Relaxed crystal structures

MgRu2Sb (Fm-3m), relaxed in r2SCAN:
{"group": "Fm-3m", "cell": {"a": 6.251}, "sites": [["Mg", "4a", 0, 0, 0], ["Ru", "8c", 0.25, 0.25, 0.25], ["Sb", "4b", 0.5, 0.5, 0.5]]}

Ru2TiSb (I4/mmm), relaxed in r2SCAN:
{"group": "I4/mmm", "cell": {"a": 4.515, "c": 6.066}, "sites": [["Ru", "4d", 0, 0.5, 0.25], ["Ti", "2a", 0, 0, 0], ["Sb", "2b", 0, 0, 0.5]]}

TaTc2Sb (Fm-3m), relaxed in r2SCAN:
{"group": "Fm-3m", "cell": {"a": 6.368}, "sites": [["Ta", "4a", 0, 0, 0], ["Tc", "8c", 0.25, 0.25, 0.25], ["Sb", "4b", 0.5, 0.5, 0.5]]}

LiSbN2 (R-3m), relaxed in r2SCAN:
{"group": "R-3m", "cell": {"a": 3.124, "c": 15.691}, "sites": [["Li", "3a", 0, 0, 0], ["Sb", "3b", 0, 0, 0.5], ["N", "6c", 0, 0, 0.2393]]}

NaSbN2 (R-3m), relaxed in r2SCAN:
{"group": "R-3m", "cell": {"a": 3.172, "c": 17.183}, "sites": [["Na", "3a", 0, 0, 0], ["Sb", "3b", 0, 0, 0.5], ["N", "6c", 0, 0, 0.232]]}

LiIr2Sb (Fm-3m), relaxed in r2SCAN:
{"group": "Fm-3m", "cell": {"a": 6.156}, "sites": [["Li", "4a", 0, 0, 0], ["Ir", "8c", 0.25, 0.25, 0.25], ["Sb", "4b", 0.5, 0.5, 0.5]]}

Ru2AlSb (Fm-3m), relaxed in r2SCAN:
{"group": "Fm-3m", "cell": {"a": 6.196}, "sites": [["Al", "4a", 0, 0, 0], ["Ru", "8c", 0.25, 0.25, 0.25], ["Sb", "4b", 0.5, 0.5, 0.5]]}

HfTc2Sb (Fm-3m), relaxed in r2SCAN:
{"group": "Fm-3m", "cell": {"a": 6.45}, "sites": [["Hf", "4a", 0, 0, 0], ["Tc", "8c", 0.25, 0.25, 0.25], ["Sb", "4b", 0.5, 0.5, 0.5]]}
